Relaxed structures from a DFT study of CCCCC adsorbed on Rh(111)

They can include metastable forms and reference structures, such as a clean host or a free molecule. Learned potentials proposed many of the starting structures, and made any amorphous part.

A slab (C5Rh64), relaxed in rev-vdW-DF2 with the first 32 atoms held:
69
Lattice="10.7803 0 0 -5.3901 9.336 0 0 0 22.5" pbc="T T F"
Rh 0 1.556 6
Rh 2.695 1.556 6
Rh 5.39 1.556 6
Rh 8.085 1.556 6
Rh -1.347 3.89 6
Rh 1.347 3.89 6
Rh 4.043 3.89 6
Rh 6.738 3.89 6
Rh -2.695 6.224 6
Rh 0 6.224 6
Rh 2.695 6.224 6
Rh 5.39 6.224 6
Rh -4.043 8.558 6
Rh -1.348 8.558 6
Rh 1.348 8.558 6
Rh 4.043 8.558 6
Rh 1.347 0.778 8.2
Rh 4.043 0.778 8.2
Rh 6.738 0.778 8.2
Rh 9.433 0.778 8.2
Rh 0 3.112 8.2
Rh 2.695 3.112 8.2
Rh 5.39 3.112 8.2
Rh 8.085 3.112 8.2
Rh -1.347 5.446 8.2
Rh 1.347 5.446 8.2
Rh 4.043 5.446 8.2
Rh 6.738 5.446 8.2
Rh -2.695 7.78 8.2
Rh 0 7.78 8.2
Rh 2.695 7.78 8.2
Rh 5.39 7.78 8.2
Rh 5.389 0.003 10.338
Rh -0.005 4.664 10.347
Rh 2.683 0.003 10.353
Rh 8.09 0.005 10.353
Rh 1.351 2.318 10.368
Rh 4.05 2.323 10.377
Rh 6.727 2.325 10.38
Rh 9.43 2.315 10.373
Rh 2.696 4.676 10.354
Rh 5.384 4.691 10.368
Rh 8.074 4.676 10.35
Rh -4.047 7.036 10.395
Rh -1.351 7.009 10.362
Rh 1.352 7.011 10.364
Rh 4.048 7.034 10.388
Rh 5.388 9.334 10.417
Rh -0.009 1.617 12.53
Rh -1.356 3.914 12.521
Rh 1.339 3.915 12.528
Rh 4.036 3.94 12.53
Rh 6.726 3.946 12.524
Rh -2.699 6.196 12.521
Rh 0 6.184 12.511
Rh 2.701 6.199 12.52
Rh 5.386 6.271 12.55
Rh -1.342 8.479 12.525
Rh 1.335 8.48 12.53
Rh 2.676 1.645 12.601
Rh 8.084 1.644 12.608
Rh 5.381 1.654 12.61
Rh -4.042 8.578 12.746
Rh 4.039 8.574 12.745
C 2.774 0.112 13.9
C 8.018 0.1 13.904
C 4.064 0.225 14.339
C 5.401 0.459 14.294
C 6.737 0.232 14.355

A slab (C5Rh64), relaxed in rev-vdW-DF2 with the first 32 atoms held:
69
Lattice="10.7803 0 0 -5.3901 9.336 0 0 0 22.5" pbc="T T F"
Rh 0 1.556 6
Rh 2.695 1.556 6
Rh 5.39 1.556 6
Rh 8.085 1.556 6
Rh -1.347 3.89 6
Rh 1.347 3.89 6
Rh 4.043 3.89 6
Rh 6.738 3.89 6
Rh -2.695 6.224 6
Rh 0 6.224 6
Rh 2.695 6.224 6
Rh 5.39 6.224 6
Rh -4.043 8.558 6
Rh -1.348 8.558 6
Rh 1.348 8.558 6
Rh 4.043 8.558 6
Rh 1.347 0.778 8.2
Rh 4.043 0.778 8.2
Rh 6.738 0.778 8.2
Rh 9.433 0.778 8.2
Rh 0 3.112 8.2
Rh 2.695 3.112 8.2
Rh 5.39 3.112 8.2
Rh 8.085 3.112 8.2
Rh -1.347 5.446 8.2
Rh 1.347 5.446 8.2
Rh 4.043 5.446 8.2
Rh 6.738 5.446 8.2
Rh -2.695 7.78 8.2
Rh 0 7.78 8.2
Rh 2.695 7.78 8.2
Rh 5.39 7.78 8.2
Rh 8.083 4.667 10.338
Rh 1.349 7.008 10.347
Rh 0.001 0.003 10.417
Rh 5.378 0.005 10.35
Rh 8.1 0.012 10.373
Rh 1.322 2.313 10.388
Rh 4.02 2.328 10.368
Rh 6.74 2.347 10.38
Rh 9.431 2.328 10.353
Rh -0.005 4.66 10.363
Rh 2.689 4.663 10.354
Rh 5.403 4.667 10.377
Rh -1.355 7.001 10.362
Rh 4.058 7.007 10.368
Rh 6.729 7.011 10.353
Rh -2.727 9.323 10.395
Rh 2.652 1.536 12.55
Rh 5.335 1.538 12.525
Rh -1.286 3.939 12.53
Rh 1.372 3.897 12.52
Rh 3.996 3.87 12.53
Rh 0.034 6.244 12.511
Rh 2.669 6.219 12.528
Rh -2.624 6.259 12.526
Rh 3.984 8.535 12.53
Rh -1.326 8.575 12.521
Rh 1.323 8.553 12.521
Rh 8.008 1.512 12.608
Rh 6.648 3.849 12.611
Rh 5.303 6.197 12.6
Rh -0.016 1.551 12.746
Rh -4.06 8.549 12.745
C 9.31 2.343 13.905
C 6.679 6.88 13.901
C 8.552 3.387 14.349
C 7.688 4.431 14.299
C 7.225 5.705 14.339

A slab (C5Rh64), relaxed in rev-vdW-DF2 with the first 32 atoms held:
69
Lattice="10.7803 0 0 -5.3901 9.336 0 0 0 22.5" pbc="T T F"
Rh 0 1.556 6
Rh 2.695 1.556 6
Rh 5.39 1.556 6
Rh 8.085 1.556 6
Rh -1.347 3.89 6
Rh 1.347 3.89 6
Rh 4.043 3.89 6
Rh 6.738 3.89 6
Rh -2.695 6.224 6
Rh 0 6.224 6
Rh 2.695 6.224 6
Rh 5.39 6.224 6
Rh -4.043 8.558 6
Rh -1.348 8.558 6
Rh 1.348 8.558 6
Rh 4.043 8.558 6
Rh 1.347 0.778 8.2
Rh 4.043 0.778 8.2
Rh 6.738 0.778 8.2
Rh 9.433 0.778 8.2
Rh 0 3.112 8.2
Rh 2.695 3.112 8.2
Rh 5.39 3.112 8.2
Rh 8.085 3.112 8.2
Rh -1.347 5.446 8.2
Rh 1.347 5.446 8.2
Rh 4.043 5.446 8.2
Rh 6.738 5.446 8.2
Rh -2.695 7.78 8.2
Rh 0 7.78 8.2
Rh 2.695 7.78 8.2
Rh 5.39 7.78 8.2
Rh 0.002 9.335 10.35
Rh 2.684 0 10.351
Rh 8.089 0.002 10.367
Rh 10.771 0.001 10.366
Rh -1.351 2.341 10.351
Rh 1.331 2.333 10.378
Rh 4.038 2.345 10.361
Rh 6.749 2.331 10.381
Rh -2.693 4.666 10.378
Rh -0.011 4.662 10.384
Rh 2.69 4.67 10.367
Rh 5.394 4.669 10.362
Rh -1.352 7 10.37
Rh 1.355 7.002 10.378
Rh 4.037 6.999 10.357
Rh 6.72 6.998 10.38
Rh 2.698 1.554 12.528
Rh 5.372 1.558 12.526
Rh 1.369 3.909 12.532
Rh 4.035 3.851 12.527
Rh 6.697 3.911 12.539
Rh -2.699 6.244 12.544
Rh -0.009 6.24 12.539
Rh -3.989 8.572 12.52
Rh -1.357 8.57 12.524
Rh 1.276 8.582 12.52
Rh 0.029 1.573 12.609
Rh 8.042 1.58 12.603
Rh 2.643 6.196 12.64
Rh 5.427 6.193 12.639
Rh 4.036 8.558 12.552
Rh -1.358 3.974 12.663
C -1.356 2.505 13.915
C 4.035 6.867 13.883
C 9.45 1.26 14.407
C 4.031 8.005 14.653
C 4.038 9.295 14.712

A slab (C5Rh64), relaxed in rev-vdW-DF2 with the first 32 atoms held:
69
Lattice="10.7803 0 0 -5.3901 9.336 0 0 0 22.5" pbc="T T F"
Rh 0 1.556 6
Rh 2.695 1.556 6
Rh 5.39 1.556 6
Rh 8.085 1.556 6
Rh -1.347 3.89 6
Rh 1.347 3.89 6
Rh 4.043 3.89 6
Rh 6.738 3.89 6
Rh -2.695 6.224 6
Rh 0 6.224 6
Rh 2.695 6.224 6
Rh 5.39 6.224 6
Rh -4.043 8.558 6
Rh -1.348 8.558 6
Rh 1.348 8.558 6
Rh 4.043 8.558 6
Rh 1.347 0.778 8.2
Rh 4.043 0.778 8.2
Rh 6.738 0.778 8.2
Rh 9.433 0.778 8.2
Rh 0 3.112 8.2
Rh 2.695 3.112 8.2
Rh 5.39 3.112 8.2
Rh 8.085 3.112 8.2
Rh -1.347 5.446 8.2
Rh 1.347 5.446 8.2
Rh 4.043 5.446 8.2
Rh 6.738 5.446 8.2
Rh -2.695 7.78 8.2
Rh 0 7.78 8.2
Rh 2.695 7.78 8.2
Rh 5.39 7.78 8.2
Rh -1.345 7 10.35
Rh -0.007 0.015 10.378
Rh 2.69 0.009 10.351
Rh 5.39 0.005 10.37
Rh 8.085 0.012 10.384
Rh 1.343 2.342 10.366
Rh 6.74 2.334 10.378
Rh 9.425 2.334 10.352
Rh 4.037 2.352 10.38
Rh -2.686 4.659 10.381
Rh 0.001 4.663 10.367
Rh 2.695 4.674 10.358
Rh 5.392 4.665 10.362
Rh 1.352 6.996 10.378
Rh 4.039 7.006 10.367
Rh 6.726 7 10.361
Rh 2.71 1.502 12.52
Rh 5.372 1.549 12.544
Rh 6.699 3.915 12.54
Rh -2.705 6.238 12.527
Rh 5.42 6.25 12.526
Rh -0.057 6.274 12.52
Rh 4.037 8.53 12.533
Rh -4.039 8.556 12.528
Rh -1.363 8.56 12.525
Rh 1.33 8.557 12.539
Rh 0.001 1.522 12.609
Rh -1.39 3.915 12.603
Rh 1.345 3.896 12.553
Rh 4.088 3.873 12.638
Rh 2.694 6.283 12.64
Rh 8.008 1.523 12.664
C 9.284 2.255 13.915
C 2.809 4.742 13.883
C -0.406 2.855 14.409
C 0.711 3.523 14.713
C 1.823 4.176 14.655

A slab (C5Rh64), relaxed in rev-vdW-DF2 with the first 32 atoms held:
69
Lattice="10.7803 0 0 -5.3901 9.336 0 0 0 22.5" pbc="T T F"
Rh 0 1.556 6
Rh 2.695 1.556 6
Rh 5.39 1.556 6
Rh 8.085 1.556 6
Rh -1.347 3.89 6
Rh 1.347 3.89 6
Rh 4.043 3.89 6
Rh 6.738 3.89 6
Rh -2.695 6.224 6
Rh 0 6.224 6
Rh 2.695 6.224 6
Rh 5.39 6.224 6
Rh -4.043 8.558 6
Rh -1.348 8.558 6
Rh 1.348 8.558 6
Rh 4.043 8.558 6
Rh 1.347 0.778 8.2
Rh 4.043 0.778 8.2
Rh 6.738 0.778 8.2
Rh 9.433 0.778 8.2
Rh 0 3.112 8.2
Rh 2.695 3.112 8.2
Rh 5.39 3.112 8.2
Rh 8.085 3.112 8.2
Rh -1.347 5.446 8.2
Rh 1.347 5.446 8.2
Rh 4.043 5.446 8.2
Rh 6.738 5.446 8.2
Rh -2.695 7.78 8.2
Rh 0 7.78 8.2
Rh 2.695 7.78 8.2
Rh 5.39 7.78 8.2
Rh 4.031 7.01 10.349
Rh 2.685 0.004 10.361
Rh 5.39 0.004 10.367
Rh 8.077 0.001 10.366
Rh 1.344 2.339 10.364
Rh 4.044 2.331 10.364
Rh 6.729 2.334 10.368
Rh 9.425 2.336 10.365
Rh 0 4.674 10.362
Rh 2.71 4.675 10.387
Rh 5.387 4.67 10.366
Rh 8.078 4.667 10.361
Rh -1.352 7.006 10.361
Rh 1.343 7.011 10.36
Rh 6.724 6.997 10.376
Rh 5.376 9.327 10.378
Rh 2.652 1.546 12.528
Rh -0.004 1.573 12.53
Rh 8.12 1.552 12.54
Rh -1.36 3.899 12.528
Rh 1.326 3.897 12.533
Rh -2.702 6.214 12.528
Rh -0.015 6.227 12.531
Rh -4.018 8.572 12.524
Rh -1.363 8.558 12.522
Rh 1.3 8.579 12.526
Rh 5.4 1.502 12.642
Rh 3.999 3.876 12.597
Rh 6.758 3.886 12.599
Rh 2.64 6.223 12.585
Rh 5.409 6.26 12.584
Rh 4.028 8.628 12.64
C 5.422 2.971 13.914
C 3.97 7.117 13.873
C 4.927 3.874 14.755
C 4.425 6.225 14.758
C 4.664 5.05 15.265
